Relaxed crystal structures

ScPd5Se (P4/mmm), relaxed in r2SCAN:
{"group": "P4/mmm", "cell": {"a": 4.028, "c": 7.091}, "sites": [["Sc", "1a", 0, 0, 0], ["Pd", "1c", 0.5, 0.5, 0], ["Pd", "4i", 0, 0.5, 0.2745], ["Se", "1d", 0.5, 0.5, 0.5]]}

MgPd5Se (P4/mmm), relaxed in r2SCAN:
{"group": "P4/mmm", "cell": {"a": 3.991, "c": 7.02}, "sites": [["Pd", "1a", 0, 0, 0], ["Pd", "4i", 0, 0.5, 0.2771], ["Mg", "1c", 0.5, 0.5, 0], ["Se", "1b", 0, 0, 0.5]]}
